Relaxed crystal structures

CaCo3O(PO4)3 (P21/m), relaxed in r2SCAN+U:
{"group": "P2_1/m", "cell": {"a": 7.393, "b": 6.323, "c": 10.139, "beta": 100.32}, "sites": [["Ca", "2e", 0.3353, 0.25, 0.8028], ["Co", "2a", 0, 0, 0], ["Co", "2e", 0.3479, 0.25, 0.2039], ["Co", "2e", 0.7944, 0.25, 0.4345], ["P", "2e", 0.2204, 0.25, 0.4877], ["P", "2e", 0.6815, 0.25, 0.1119], ["P", "2e", 0.7398, 0.25, 0.7595], ["O", "2e", 0.0263, 0.25, 0.3976], ["O", "2e", 0.125, 0.25, 0.0953], ["O", "2e", 0.3614, 0.25, 0.3964], ["O", "2e", 0.4883, 0.25, 0.0291], ["O", "2e", 0.6383, 0.25, 0.2559], ["O", "2e", 0.7937, 0.25, 0.6221], ["O", "2e", 0.9221, 0.25, 0.8661], ["O", "4f", 0.2072, 0.5497, 0.9055], ["O", "4f", 0.2433, 0.06, 0.5841], ["O", "4f", 0.3786, 0.5614, 0.2141]]}

Ag4Co3IrO8 (R-3m), relaxed in r2SCAN+U:
{"group": "R-3m", "cell": {"a": 5.874, "c": 18.452}, "sites": [["Ag", "3a", 0, 0, 0], ["Ag", "9e", 0.5, 0, 0], ["Ir", "3b", 0, 0, 0.5], ["Co", "9d", 0.5, 0, 0.5], ["O", "6c", 0, 0, 0.1146], ["O", "18h", 0.5083, 0.4917, 0.1142]]}

Ag7Co7Au6Rh6O26 (R-3), relaxed in r2SCAN+U:
{"group": "R-3", "cell": {"a": 10.714, "c": 18.447}, "sites": [["Ag", "3a", 0, 0, 0], ["Au", "18f", 0.3092, 0.0794, 0.0013], ["Ag", "18f", 0.5397, 0.3843, 0.0014], ["Co", "3b", 0, 0, 0.5], ["Rh", "18f", 0.3105, 0.0771, 0.4992], ["Co", "18f", 0.5421, 0.3846, 0.4984], ["O", "6c", 0, 0, 0.1141], ["O", "18f", 0.313, 0.0877, 0.1128], ["O", "18f", 0.3007, 0.0717, 0.8895], ["O", "18f", 0.5459, 0.3819, 0.1166], ["O", "18f", 0.5436, 0.3847, 0.8864]]}

Ag7Mg3Co7Pt3Au6O26 (R3), relaxed in r2SCAN+U:
{"group": "R3", "cell": {"a": 10.708, "c": 18.43}, "sites": [["Ag", "3a", 0, 0, 0], ["Au", "9b", 0.309, 0.0773, 0.0005], ["Au", "9b", 0.6908, 0.9186, -0.0024], ["Ag", "9b", 0.5417, 0.385, 0.0028], ["Ag", "9b", 0.4602, 0.6159, -0.0006], ["Co", "3a", 0, 0, 0.5013], ["Pt", "9b", 0.3087, 0.0768, 0.4993], ["Mg", "9b", 0.6884, 0.9226, 0.5008], ["Co", "9b", 0.5408, 0.384, 0.498], ["Co", "9b", 0.456, 0.6137, 0.5016], ["O", "3a", 0, 0, 0.1139], ["O", "3a", 0, 0, 0.8863], ["O", "9b", 0.3113, 0.0858, 0.1125], ["O", "9b", 0.6843, 0.9117, 0.887], ["O", "9b", 0.3009, 0.0696, 0.8894], ["O", "9b", 0.7007, 0.9273, 0.1096], ["O", "9b", 0.5477, 0.3837, 0.1167], ["O", "9b", 0.4548, 0.618, 0.8834], ["O", "9b", 0.5453, 0.3866, 0.8877], ["O", "9b", 0.4564, 0.6182, 0.1141]]}

Cu13Mg3Co4Pt3Rh3O26 (R3), relaxed in r2SCAN+U:
{"group": "R3", "cell": {"a": 10.846, "c": 17.008}, "sites": [["Cu", "3a", 0, 0, 0], ["Cu", "9b", 0.3067, 0.0698, 0.0023], ["Cu", "9b", 0.6971, 0.9099, 0.0009], ["Cu", "9b", 0.5559, 0.3859, 0.0036], ["Cu", "9b", 0.4636, 0.6237, 0.0031], ["Co", "3a", 0, 0, 0.5031], ["Pt", "9b", 0.3018, 0.0712, 0.5028], ["Mg", "9b", 0.6865, 0.9201, 0.5025], ["Rh", "9b", 0.535, 0.3863, 0.5014], ["Co", "9b", 0.4563, 0.6176, 0.502], ["O", "3a", 0, 0, 0.1078], ["O", "3a", 0, 0, 0.8923], ["O", "9b", 0.3188, 0.0821, 0.11], ["O", "9b", 0.702, 0.9203, 0.8945], ["O", "9b", 0.2978, 0.0714, 0.8952], ["O", "9b", 0.6881, 0.9185, 0.108], ["O", "9b", 0.5462, 0.3819, 0.1107], ["O", "9b", 0.4641, 0.6155, 0.8951], ["O", "9b", 0.5463, 0.3836, 0.8957], ["O", "9b", 0.4537, 0.6166, 0.1104]]}

Cu13Mg6Co4Sb3O26 (R3), relaxed in r2SCAN+U:
{"group": "R3", "cell": {"a": 10.926, "c": 17.092}, "sites": [["Cu", "3a", 0, 0, 0], ["Cu", "9b", 0.3102, 0.0744, 0.0015], ["Cu", "9b", 0.7017, 0.9113, -0.002], ["Cu", "9b", 0.5512, 0.3857, 0.0045], ["Cu", "9b", 0.471, 0.6169, 0.0017], ["Co", "3a", 0, 0, 0.502], ["Sb", "9b", 0.3079, 0.074, 0.5019], ["Mg", "9b", 0.6819, 0.9221, 0.5015], ["Mg", "9b", 0.5385, 0.3849, 0.4994], ["Co", "9b", 0.4561, 0.6174, 0.5017], ["O", "3a", 0, 0, 0.1053], ["O", "3a", 0, 0, 0.8922], ["O", "9b", 0.3207, 0.0811, 0.1087], ["O", "9b", 0.7017, 0.9177, 0.8927], ["O", "9b", 0.3014, 0.071, 0.8942], ["O", "9b", 0.6889, 0.9116, 0.1056], ["O", "9b", 0.5464, 0.3796, 0.1109], ["O", "9b", 0.4659, 0.6135, 0.8949], ["O", "9b", 0.5392, 0.3934, 0.8968], ["O", "9b", 0.4675, 0.6141, 0.1089]]}

Cu13Mg6Co3InSb3O26 (R3), relaxed in r2SCAN+U:
{"group": "R3", "cell": {"a": 10.994, "c": 17.144}, "sites": [["Cu", "3a", 0, 0, 0], ["Cu", "9b", 0.309, 0.0749, 0.0013], ["Cu", "9b", 0.6986, 0.9094, -0.0019], ["Cu", "9b", 0.5508, 0.3876, 0.006], ["Cu", "9b", 0.473, 0.6167, 0.0011], ["In", "3a", 0, 0, 0.502], ["Sb", "9b", 0.3137, 0.074, 0.5018], ["Mg", "9b", 0.6773, 0.9214, 0.502], ["Mg", "9b", 0.5375, 0.3831, 0.4987], ["Co", "9b", 0.4552, 0.6172, 0.5022], ["O", "3a", 0, 0, 0.1058], ["O", "3a", 0, 0, 0.8921], ["O", "9b", 0.3223, 0.084, 0.1085], ["O", "9b", 0.7002, 0.9161, 0.8926], ["O", "9b", 0.3012, 0.0708, 0.8938], ["O", "9b", 0.6865, 0.9084, 0.1064], ["O", "9b", 0.5471, 0.3792, 0.1119], ["O", "9b", 0.4658, 0.6153, 0.8945], ["O", "9b", 0.5394, 0.398, 0.8978], ["O", "9b", 0.4708, 0.6128, 0.1088]]}

Cu13Mg6Co3RhSb3O26 (R3), relaxed in r2SCAN+U:
{"group": "R3", "cell": {"a": 10.92, "c": 17.121}, "sites": [["Cu", "3a", 0, 0, 0], ["Cu", "9b", 0.3095, 0.0743, 0.0012], ["Cu", "9b", 0.6977, 0.9096, -0.002], ["Cu", "9b", 0.5524, 0.384, 0.0049], ["Cu", "9b", 0.4655, 0.6169, 0.0023], ["Rh", "3a", 0, 0, 0.5027], ["Sb", "9b", 0.31, 0.074, 0.5019], ["Mg", "9b", 0.6793, 0.9219, 0.5018], ["Mg", "9b", 0.5385, 0.3848, 0.4988], ["Co", "9b", 0.4559, 0.6176, 0.5019], ["O", "3a", 0, 0, 0.106], ["O", "3a", 0, 0, 0.8919], ["O", "9b", 0.3224, 0.0812, 0.1084], ["O", "9b", 0.6999, 0.9162, 0.8925], ["O", "9b", 0.3017, 0.0719, 0.8938], ["O", "9b", 0.6867, 0.91, 0.1062], ["O", "9b", 0.5463, 0.3792, 0.1111], ["O", "9b", 0.4654, 0.612, 0.8952], ["O", "9b", 0.5426, 0.3916, 0.8966], ["O", "9b", 0.4629, 0.6138, 0.11]]}

Cu13Mg6Co3RhSb3O26 (C2), relaxed in r2SCAN+U:
{"group": "C2", "cell": {"a": 5.245, "b": 39.301, "c": 5.984, "beta": 107.45}, "sites": [["Mg", "2a", 0, 0, 0], ["Sb", "2a", 0, 0.5406, 0], ["Mg", "2a", 0, 0.0803, 0], ["Mg", "2a", 0, 0.6195, 0], ["Sb", "2a", 0, 0.1593, 0], ["Mg", "2a", 0, 0.6992, 0], ["Mg", "2a", 0, 0.2383, 0], ["Sb", "2a", 0, 0.7782, 0], ["Mg", "2a", 0, 0.3182, 0], ["Co", "2a", 0, 0.855, 0], ["Rh", "2a", 0, 0.3913, 0], ["Co", "2a", 0, 0.9282, 0], ["Co", "2a", 0, 0.4639, 0], ["Cu", "2b", 0, 0.5003, 0.5], ["Cu", "2b", 0, 0.0401, 0.5], ["Cu", "2b", 0, 0.5773, 0.5], ["Cu", "2b", 0, 0.1222, 0.5], ["Cu", "2b", 0, 0.6593, 0.5], ["Cu", "2b", 0, 0.1965, 0.5], ["Cu", "2b", 0, 0.7414, 0.5], ["Cu", "2b", 0, 0.2785, 0.5], ["Cu", "2b", 0, 0.8187, 0.5], ["Cu", "2b", 0, 0.357, 0.5], ["Cu", "2b", 0, 0.891, 0.5], ["Cu", "2b", 0, 0.4292, 0.5], ["Cu", "2b", 0, 0.9607, 0.5], ["O", "4c", 0.4055, 0.0017, 0.1778], ["O", "4c", 0.3844, 0.5408, 0.1786], ["O", "4c", 0.4015, 0.0783, 0.18], ["O", "4c", 0.4012, 0.6214, 0.1791], ["O", "4c", 0.3848, 0.1593, 0.1794], ["O", "4c", 0.4011, 0.6973, 0.1791], ["O", "4c", 0.4016, 0.2405, 0.18], ["O", "4c", 0.3844, 0.7777, 0.1785], ["O", "4c", 0.4059, 0.3172, 0.1779], ["O", "4c", 0.3735, 0.8545, 0.1806], ["O", "4c", 0.4028, 0.3911, 0.1735], ["O", "4c", 0.3817, 0.9296, 0.1757], ["O", "4c", 0.3805, 0.4627, 0.1772]]}
